Relaxed structures: amorphous Ni52Fe25B23

A learned potential made each cell by melting and quenching, and DFT then relaxed it at 0 K.

A cell of the glass, with its volume free (B22Fe24Ni50), relaxed in r2SCAN:
96
Lattice="9.8086 0 0 0 9.8086 0 0 0 9.8086" pbc="T T T"
Ni 1.513 0.169 0.016
Ni 3.761 8.831 0.082
Ni 6.465 9.257 0.139
B 2.598 3.619 0.193
Ni 1.931 5.606 0.434
Ni 0.01 2.031 0.76
Ni 7.186 2.181 0.827
Fe 8.504 4.281 1.1
Ni 3.868 6.614 1.135
Ni 7.145 6.623 1.069
B 5.492 5.482 1.192
B 5.38 7.857 1.177
Ni 9.618 6.308 1.305
Fe 9.022 8.763 1.289
Ni 4.734 0.696 1.539
Ni 2.565 1.961 1.511
B 5.38 2.604 1.612
Ni 1.736 7.924 1.631
Fe 3.884 4.206 1.731
B 2.682 9.728 1.694
B 8.357 0.871 1.819
Fe 1.159 3.871 1.894
Ni 0.796 0.389 2.375
Ni 6.282 4.072 2.562
B 8.035 7.505 2.576
Ni 3.99 8.481 2.613
Fe 6.546 8.867 2.567
Ni 8.854 2.584 2.921
Ni 6.596 1.472 2.995
Ni 2.355 5.851 2.953
Fe 5.432 6.467 3.107
Ni 4.369 2.365 3.306
Fe 7.957 5.572 3.294
B 2.704 3.614 3.384
Fe 0.07 7.418 3.405
Ni 2.886 0.616 3.63
Ni 8.592 0.079 3.676
B 5.002 0.302 3.671
Ni 0.262 4.814 3.715
Ni 1.281 2.404 4.088
Ni 4.296 4.556 4.218
Fe 2.105 8.326 4.211
B 0.776 0.211 4.289
B 7.734 1.955 4.524
Ni 7.557 7.694 4.54
B 1.272 6.385 4.715
Ni 5.127 8.299 4.674
Ni 8.208 3.838 4.941
Ni 3.447 6.612 4.94
Ni 5.941 2.9 5.057
Ni 6.625 0.387 5.186
Fe 6.265 5.506 5.249
Fe 1.969 4.528 5.345
Ni 9.76 8.558 5.51
Ni 4.29 0.556 5.595
Fe 9.427 1.349 5.609
Fe 3.471 2.68 5.615
Ni 9.17 6.07 5.608
Fe 1.84 0.569 6.005
B 6.481 8.353 6.062
B 1.434 2.564 6.168
Fe 3.175 8.461 6.48
B 5.618 1.591 6.619
Ni 7.592 2.191 6.665
Fe 0.021 3.913 6.74
Ni 1.419 6.712 6.72
Ni 5.045 7.052 6.738
Fe 3.748 5.165 6.769
Ni 7.41 6.937 7.043
Ni 7.44 4.541 7.182
B 9.358 7.49 7.208
Fe 7.908 9.426 7.19
Ni 5.245 3.412 7.43
Fe 5.41 9.27 7.543
Ni 0.52 9.195 7.707
Ni 2.584 3.319 7.799
B 5.767 5.433 7.761
Ni 0.595 1.772 7.947
Ni 3.27 0.848 8.069
B 1.809 5.315 8.144
Ni 9.345 5.746 8.282
Ni 3.132 6.987 8.437
B 2.4 8.895 8.383
Ni 6.372 1.47 8.5
Fe 8.373 3.053 8.714
B 7.41 5.948 8.848
Ni 8.349 7.827 9.038
Ni 5.612 6.983 9.095
Ni 0.719 3.883 9.215
Fe 4.058 4.915 9.164
Fe 0.926 7.486 9.248
B 4.878 0.521 9.324
Fe 8.609 0.541 9.271
B 1.925 2.106 9.395
Fe 4.412 2.523 9.587
Ni 6.378 4.39 9.594

A cell of the glass, with its volume free (B24Fe26Ni54), relaxed in r2SCAN:
104
Lattice="10.055 0 0 0 10.055 0 0 0 10.055" pbc="T T T"
Ni 9.355 5.578 0.021
Ni 2.882 8.664 0.276
Ni 0.587 7.638 0.436
B 1.511 2.635 0.641
B 4.731 5.689 0.685
Fe 9.365 3.142 0.846
Ni 6.815 5.978 0.791
Ni 7.946 8.528 1.009
Fe 1.454 0.266 1.139
B 4.907 1.722 1.121
Ni 7.093 2.12 1.094
Fe 2.76 6.482 1.185
Fe 4.973 7.925 1.185
Ni 5.353 3.794 1.26
Ni 6.194 10.031 1.425
Ni 8.996 0.736 1.491
B 7.394 4.066 1.464
B 8.926 6.902 1.493
Fe 1.258 4.531 1.561
Ni 3.192 2.738 1.917
B 3.661 4.727 1.91
Ni 3.812 0.254 2.06
B 1.709 8.323 2.085
Ni 8.778 5.13 2.375
Ni 0.875 2.228 2.556
Ni 0.63 6.598 2.609
Fe 9.728 8.77 2.563
Fe 4.976 6.152 2.794
Fe 7.159 7.16 2.911
Ni 5.655 1.923 3.041
Fe 8.429 2.668 3.061
Ni 3.229 7.987 3.233
Ni 6.671 4.298 3.321
Fe 7.52 10.005 3.305
Ni 5.443 8.886 3.376
Ni 1.851 0.037 3.489
Fe 2.478 5.515 3.494
B 2.159 3.346 3.618
Ni 4.337 4.017 3.75
Ni 9.65 0.731 3.875
B 3.815 9.907 4.02
Fe 0.294 4.315 4.112
Ni 3.424 1.853 4.232
B 8.329 4.727 4.34
Ni 9.015 6.734 4.333
B 7.09 1.698 4.531
B 5.528 7.249 4.503
Ni 1.052 8.094 4.472
B 9.123 8.859 4.645
Ni 1.127 2.101 5.036
Ni 5.406 0.648 5.132
Ni 3.912 6.229 5.095
Ni 7.129 8.296 5.113
Ni 5.913 3.071 5.339
Fe 6.594 5.652 5.335
Ni 8.462 2.922 5.486
Ni 2.634 4.009 5.49
Ni 4.214 8.529 5.489
Ni 8.173 0.401 5.629
Fe 1.158 6.046 5.574
Ni 0.533 9.894 5.911
Fe 2.795 0.3 5.952
B 4.057 2.575 6.002
Ni 8.844 5.304 6.262
B 9.722 1.649 6.358
Ni 9.298 7.878 6.455
Fe 0.602 3.784 6.739
B 5.515 9.545 6.707
Fe 4.705 4.951 6.796
Ni 1.896 7.925 6.84
B 3.603 6.928 6.948
Fe 5.663 7.224 6.943
Ni 6.751 1.424 7.172
B 5.265 2.949 7.28
Ni 7.031 3.966 7.266
Ni 7.292 8.977 7.378
Fe 4.28 1.111 7.569
Fe 1.513 1.555 7.606
Ni 2.412 5.532 7.741
Fe 9.276 0.108 7.807
Ni 3.176 3.272 7.774
Ni 8.885 2.511 8.012
Fe 0.184 6.357 7.991
Fe 3.945 8.801 7.981
B 8.978 4.53 8.217
Fe 7.429 6.207 8.204
B 5.944 10.024 8.389
Ni 1.146 9.216 8.72
B 2.777 0.223 8.839
Ni 8.825 8.045 8.909
Ni 5.373 4.672 8.984
B 2.091 7.306 8.961
Ni 0.857 3.866 9.086
Ni 4.12 6.712 9.076
Fe 5.764 2.3 9.212
Ni 6.211 8.163 9.313
Ni 7.645 0.406 9.455
Ni 0.265 1.402 9.602
Ni 7.579 3.955 9.563
B 1.415 5.774 9.688
Ni 4.64 0.132 9.822
Ni 3.106 1.905 9.77
Fe 3.113 4.361 9.949
B 9.58 9.548 10.05

A cell of the glass, with its volume free (B22Fe24Ni50), relaxed in r2SCAN:
96
Lattice="9.7988 0 0 0 9.7988 0 0 0 9.7988" pbc="T T T"
Ni 2.759 0.571 0.115
Ni 0.235 6.558 0.433
Ni 9.171 4.211 0.475
Ni 6.922 2.682 0.694
B 8.503 8.011 0.694
B 0.917 1.149 0.862
Fe 4.377 2.43 0.925
Fe 4.768 8.728 1.023
Fe 2.036 4.78 1.331
Ni 2.231 8.224 1.283
Ni 7.767 6.123 1.381
B 5.712 6.745 1.472
Fe 5.237 4.66 1.829
Fe 8.717 0.437 1.858
Ni 6.133 0.749 1.943
Ni 2.208 2.3 1.923
Fe 9.691 2.705 2.107
B 1.496 6.637 2.066
Ni 7.136 8.26 2.166
Ni 3.712 0.561 2.423
Ni 3.757 6.608 2.388
B 5.97 2.73 2.541
Ni 9.621 7.796 2.459
Ni 7.587 4.11 2.589
Ni 1.153 0.29 2.74
Fe 9.757 5.295 2.776
Ni 4.018 3.248 3.198
B 8.127 6.75 3.352
Fe 7.74 1.911 3.501
Fe 6.003 6.296 3.48
Ni 5.154 8.655 3.461
Ni 2.73 8.544 3.646
B 6.95 9.689 3.598
Fe 1.79 3.72 3.808
B 9.138 3.689 3.964
Ni 1.89 6.218 3.968
B 0.881 8.414 4.013
Fe 5.244 1.381 4.172
Ni 8.99 9.512 4.242
Ni 0.281 1.926 4.347
B 3.936 7.218 4.347
Ni 2.792 1.548 4.374
Fe 6.034 3.75 4.466
Ni 4.054 5.272 4.664
Ni 7.91 5.3 4.726
Ni 7.169 7.991 4.719
Ni 9.545 7.176 4.986
Ni 0.4 4.755 5.431
Fe 1.466 0.016 5.454
Ni 7.057 0.575 5.5
B 5.947 5.587 5.542
Fe 4.001 9.36 5.462
Ni 8.313 3.013 5.669
B 2.416 4.713 5.673
Fe 4.121 3.123 5.902
Ni 5.08 7.333 6.016
B 6.293 2.38 6.065
Fe 2.411 7.015 6.148
B 8.511 8.468 6.131
Ni 1.592 2.704 6.25
Fe 9.242 0.954 6.392
B 2.958 1.25 6.407
B 8.593 5.005 6.628
Ni 7.338 6.668 6.746
Ni 5.062 1.003 6.925
Ni 6.728 4.258 6.874
Ni 0.476 8.559 7.139
Ni 4.478 5.27 7.249
Ni 0.214 6.203 7.348
Fe 6.923 9.017 7.353
Fe 2.744 9.221 7.511
Ni 2.147 4.603 7.643
B 3.781 7.171 7.675
Ni 7.393 1.75 7.798
Ni 9.514 3.602 7.79
B 5.603 6.812 7.967
Ni 1.048 1.044 8.063
Ni 3.255 2.154 8.151
B 8.896 0.188 8.299
Fe 5.416 3.036 8.358
Ni 4.874 8.695 8.356
Ni 8.644 7.864 8.507
Ni 8.201 5.499 8.638
Ni 2.022 6.986 8.687
B 7.728 3.502 8.863
B 0.741 5.075 8.988
Ni 5.407 0.911 9.346
Ni 3.666 4.257 9.418
B 3.155 8.447 9.403
Fe 1.486 2.985 9.515
Fe 6.106 5.032 9.456
Ni 9.076 1.811 9.575
Ni 6.585 7.446 9.568
Fe 4.211 6.55 9.737
Ni 7.488 9.682 9.722
Fe 0.435 9.149 9.77

A cell of the glass, with its volume free (B24Fe26Ni54), relaxed in r2SCAN:
104
Lattice="10.0772 0 0 0 10.0772 0 0 0 10.0772" pbc="T T T"
Fe 1.82 0.304 0.059
Ni 2.631 6.1 0.053
B 9.194 8.523 0.311
Ni 4.238 10.055 0.489
Fe 3.39 2.779 0.567
Ni 9.823 5.987 0.931
Ni 5.239 6.313 0.905
Ni 5.621 3.813 0.954
B 3.861 4.819 1.147
Ni 7.47 5.296 1.085
Ni 9.73 0.151 1.208
Ni 7.802 1.972 1.248
Ni 7.681 7.673 1.247
B 4.594 8.252 1.323
Ni 2.554 8.354 1.289
Ni 1.278 2.124 1.57
B 1.498 6.688 1.609
B 3.063 1.019 1.73
Fe 9.547 3.779 1.669
Ni 6.369 9.855 1.662
Fe 1.834 4.591 2.11
Fe 0 8.091 2.193
B 8.162 0.361 2.336
Ni 4.958 1.823 2.322
Fe 3.553 6.59 2.551
Ni 1.579 9.987 2.761
Fe 7.38 3.612 2.9
Ni 3.939 9.605 2.863
Ni 4.011 4.072 3.047
Ni 5.715 7.858 2.985
Ni 8.395 6.222 3.065
Ni 9.397 1.842 3.19
Ni 5.927 5.503 3.155
B 0.924 3.014 3.344
B 9.661 9.948 3.281
Ni 7.956 8.721 3.447
Ni 0.912 6.33 3.543
B 5.785 9.774 3.525
Ni 6.977 1.256 3.634
Fe 2.773 2.04 3.619
Ni 9.647 4.336 4.037
B 1.732 4.274 4.229
Ni 2.642 8.145 4.329
B 7.058 7.089 4.473
B 2.805 0.015 4.631
Fe 5.719 3.136 4.627
Fe 0.175 8.489 4.611
Ni 4.742 0.927 4.685
Ni 2.905 5.778 4.693
B 4.764 4.976 4.81
Ni 0.859 0.71 4.876
Fe 7.351 4.981 4.993
Ni 8.62 0.244 5.143
Fe 8.405 2.73 5.217
Ni 5.037 6.87 5.225
Ni 9.244 6.365 5.271
Ni 3.373 3.569 5.422
B 8.309 8.24 5.439
Fe 6.304 9.05 5.374
Ni 0.986 2.901 5.523
B 1.436 7.154 5.637
Fe 6.652 1.248 6.141
Ni 2.888 1.336 6.136
B 3.249 7.372 6.189
Ni 4.077 9.195 6.198
Fe 0.983 5.172 6.258
B 6.877 3.344 6.458
Ni 1.711 9.151 6.488
Ni 7.255 6.956 6.605
B 9.965 10.039 6.584
Ni 5.699 4.907 6.733
Ni 3.445 5.435 6.941
Fe 4.857 2.462 6.954
Fe 9.794 7.716 7.078
Fe 8.391 4.818 7.207
Fe 7.893 9.403 7.292
Fe 8.811 1.721 7.426
Ni 1.162 1.278 7.651
Ni 1.953 7.053 7.74
Ni 0.282 3.515 7.786
Ni 4.788 7.278 7.751
Ni 2.719 3.297 7.913
Fe 5.445 9.862 7.992
B 6.57 8.039 8.063
B 6.93 1.186 8.179
B 2.047 5.14 8.379
Ni 6.545 3.403 8.463
Ni 3.509 1.14 8.559
Ni 0.087 5.775 8.585
Fe 10.027 9.61 8.677
Fe 3.168 8.711 8.885
B 4.606 2.82 9.002
Fe 4.387 4.854 9.035
Fe 6.608 5.873 8.976
Ni 8.336 7.516 8.952
B 1.735 2.227 9.333
B 7.837 2.145 9.365
Ni 8.613 4.082 9.51
Ni 9.835 1.949 9.71
Fe 7.839 10.026 9.666
Ni 0.863 7.799 9.798
Ni 5.843 1.556 9.872
Ni 1.21 4.041 9.924
Ni 5.887 8.338 9.859
